Relaxed surfaces of ZrHfO4 (P-4m2)

Miller indices refer to the conventional cell with roughly a = 3.6 Å, c = 5.2 Å. A slab's termination, or an adsorbate's site, needn't be the most stable one. Unless it was free, the lattice is the bulk crystal's, which may come from another functional.

A (102) slab (5 Hf, 20 O and 5 Zr atoms), relaxed in r2SCAN with the first 12 atoms held:
30
Lattice="3.5889 0 0 0 8.8725 0 0 0 26.1514" pbc="T T F"
Zr 0 0.162 11.487
O 0 2.549 11.719
O 0 6.976 11.707
O 1.794 0.769 12.323
O 1.794 5.197 12.31
Hf 1.794 3.147 12.542
Zr 0 6.131 13.597
O 0 4.073 13.817
O 0 8.518 13.829
O 1.794 2.293 14.42
O 1.794 6.738 14.432
Hf 1.794 0.243 14.652
O 0 8.779 7.444
O 1.794 2.406 8.235
Hf 1.794 0.369 8.263
Zr 0 3.089 9.463
O 0 5.395 9.536
O 0 1.078 9.697
O 1.794 8 9.974
O 1.794 3.72 10.352
Hf 1.794 5.985 10.437
Zr 0 3.286 15.704
O 0 5.575 15.776
O 0 1.267 16.153
O 1.794 8.194 16.438
O 1.794 3.913 16.613
Hf 1.794 6.189 16.65
Zr 0 0.005 17.892
O 0 6.832 17.899
O 1.794 0.475 18.721

A (100) slab (8 Hf, 32 O and 8 Zr atoms), relaxed in r2SCAN with the first 18 atoms held:
48
Lattice="3.5889 0 0 0 10.4308 0 0 0 29.3555" pbc="T T F"
O 0 1.59 12.883
Hf 1.794 2.608 12.883
O 0 4.183 12.883
O 0 6.806 12.883
Hf 1.794 7.823 12.883
O 0 9.398 12.883
Zr 0 0 14.678
O 1.794 1.032 14.678
O 1.794 3.625 14.678
Zr 0 5.215 14.678
O 1.794 6.248 14.678
O 1.794 8.84 14.678
O 0 1.59 16.472
Hf 1.794 2.608 16.472
O 0 4.183 16.472
O 0 6.806 16.472
Hf 1.794 7.823 16.472
O 0 9.398 16.472
O 1.794 3.832 7.592
O 1.794 6.438 7.55
Zr 0 5.193 7.792
O 0 1.547 9.195
O 0 9.031 9.198
Hf 1.794 2.6 9.33
Hf 1.794 7.711 9.35
O 0 4.068 9.418
O 0 6.554 9.357
Zr 0 10.331 10.851
O 1.794 0.992 10.977
O 1.794 3.645 11.108
O 1.794 6.287 11.076
O 1.794 8.842 11.072
Zr 0 5.2 11.157
O 1.794 8.861 18.248
Zr 0 10.415 18.199
O 1.794 1.072 18.279
O 1.794 3.627 18.283
O 1.794 6.208 18.379
Zr 0 5.116 18.504
O 0 9.283 19.937
O 0 1.338 19.998
Hf 1.794 2.495 20.006
Hf 1.794 7.815 20.025
O 0 3.816 20.157
O 0 6.763 20.16
Zr 0 10.409 21.563
O 1.794 1.222 21.805
O 1.794 9.047 21.763

A (001) slab (3 Hf, 12 O and 3 Zr atoms), relaxed in r2SCAN with the first 8 atoms held:
18
Lattice="3.5889 0 0 0 3.5889 0 0 0 30.0882" pbc="T T F"
O 0 1.794 12.157
O 1.794 0 12.715
Hf 1.794 1.794 13.733
O 0 1.794 14.75
O 1.794 0 15.308
Zr 0 0 16.34
O 0 1.794 17.373
O 1.794 0 17.931
O 1.794 0 7.557
Hf 1.794 1.794 8.487
O 0 1.794 9.409
O 1.794 0 10.151
Zr 0 0 11.132
Hf 1.794 1.794 18.941
O 0 1.794 19.912
O 1.794 0 20.636
Zr 0 0 21.582
O 0 1.794 22.528

A (101) slab (5 Hf, 20 O and 5 Zr atoms), relaxed in r2SCAN with the first 10 atoms held:
30
Lattice="3.5889 0 0 0 6.3309 0 0 0 28.6206" pbc="T T F"
O 1.794 3.112 11.943
O 0 0.394 12.251
O 1.794 5.248 13.413
O 0 2.555 13.738
Zr 0 0.227 14.315
Hf 1.794 3.393 14.315
O 1.794 1.078 14.9
O 0 4.691 15.208
O 1.794 3.214 16.37
O 0 0.52 16.694
O 1.794 3.094 7.575
O 0 0.307 7.788
Hf 1.794 1.226 8.402
Zr 0 4.29 8.502
O 1.794 5.175 9.071
O 0 2.43 9.336
O 1.794 0.989 10.465
O 0 4.591 10.753
Hf 1.794 5.459 11.332
Zr 0 2.26 11.384
Hf 1.794 1.362 17.247
Zr 0 4.485 17.297
O 1.794 5.375 17.885
O 0 2.618 18.162
O 1.794 1.183 19.289
O 0 4.79 19.549
Hf 1.794 5.653 20.099
Zr 0 2.383 20.245
O 1.794 3.346 20.843
O 0 0.505 21.057

A (103) slab (7 Hf, 28 O and 7 Zr atoms), relaxed in r2SCAN with the first 20 atoms held:
42
Lattice="3.5889 0 0 0 11.9633 0 0 0 27.7966" pbc="T T F"
Hf 1.794 5.025 11.545
Zr 0 11.007 11.545
O 1.794 7.084 11.678
O 0 1.352 12.194
O 1.794 11.457 12.474
O 0 5.712 12.962
Hf 1.794 1.796 13.109
Zr 0 7.777 13.109
O 1.794 3.854 13.243
O 0 10.085 13.758
O 1.794 8.227 14.038
O 0 2.482 14.527
Zr 0 4.547 14.674
Hf 1.794 10.529 14.674
O 1.794 0.624 14.807
O 0 6.856 15.323
O 1.794 4.997 15.603
O 0 11.216 16.092
Zr 0 1.317 16.238
Hf 1.794 7.299 16.238
O 0 11.534 7.513
Hf 1.794 11.851 8.398
O 1.794 1.881 8.725
O 0 7.847 9.168
O 0 0.308 9.936
O 1.794 10.344 9.916
Hf 1.794 8.326 9.983
Zr 0 2.309 10.076
O 0 4.635 10.546
O 1.794 2.793 11.046
O 0 8.991 11.444
O 1.794 9.31 16.328
O 0 3.57 16.726
O 1.794 1.742 17.25
Hf 1.794 4.038 17.68
O 1.794 6.029 17.842
O 0 7.945 17.848
Zr 0 9.968 17.807
O 1.794 10.458 18.631
O 0 4.42 19.043
Zr 0 6.418 19.395
O 1.794 6.742 20.291

A (001) slab (9 Hf, 36 O and 9 Zr atoms), relaxed in r2SCAN with the first 24 atoms held:
54
Lattice="3.5889 0 0 0 10.7666 0 0 0 30.0882" pbc="T T F"
O 1.794 0 12.157
O 1.794 3.589 12.157
O 1.794 7.178 12.157
O 0 1.794 12.715
O 0 5.383 12.715
O 0 8.972 12.715
Hf 1.794 1.794 13.733
Hf 1.794 5.383 13.733
Hf 1.794 8.972 13.733
O 1.794 0 14.75
O 1.794 3.589 14.75
O 1.794 7.178 14.75
O 0 1.794 15.308
O 0 5.383 15.308
O 0 8.972 15.308
Zr 0 0 16.34
Zr 0 3.589 16.34
Zr 0 7.178 16.34
O 1.794 0 17.373
O 1.794 3.589 17.373
O 1.794 7.178 17.373
O 0 1.794 17.931
O 0 5.383 17.931
O 0 8.972 17.931
O 0.624 1.731 7.511
O 0.624 5.446 7.511
O 3.568 8.972 7.541
Hf 2.459 1.762 8.418
Hf 2.459 5.415 8.418
Hf 1.733 8.972 8.459
O 2.228 3.588 9.266
O 2.139 7.192 9.354
O 2.139 10.751 9.354
O 0.174 1.788 10.179
O 0.174 5.389 10.179
O 0.4 8.972 10.203
Zr 3.555 3.588 11.138
Zr 3.574 7.188 11.14
Zr 3.574 10.755 11.14
Hf 1.825 1.795 18.932
Hf 1.811 5.393 18.93
Hf 1.811 8.963 18.93
O 1.561 3.596 19.879
O 1.394 7.178 19.863
O 1.561 10.76 19.879
O 3.191 5.398 20.696
O 3.191 8.958 20.695
O 3.103 1.795 20.775
Zr 0.012 7.178 21.608
Zr 2.892 3.62 21.653
Zr 2.893 10.736 21.653
O 1.764 7.178 22.546
O 1.139 3.653 22.577
O 1.139 10.703 22.577
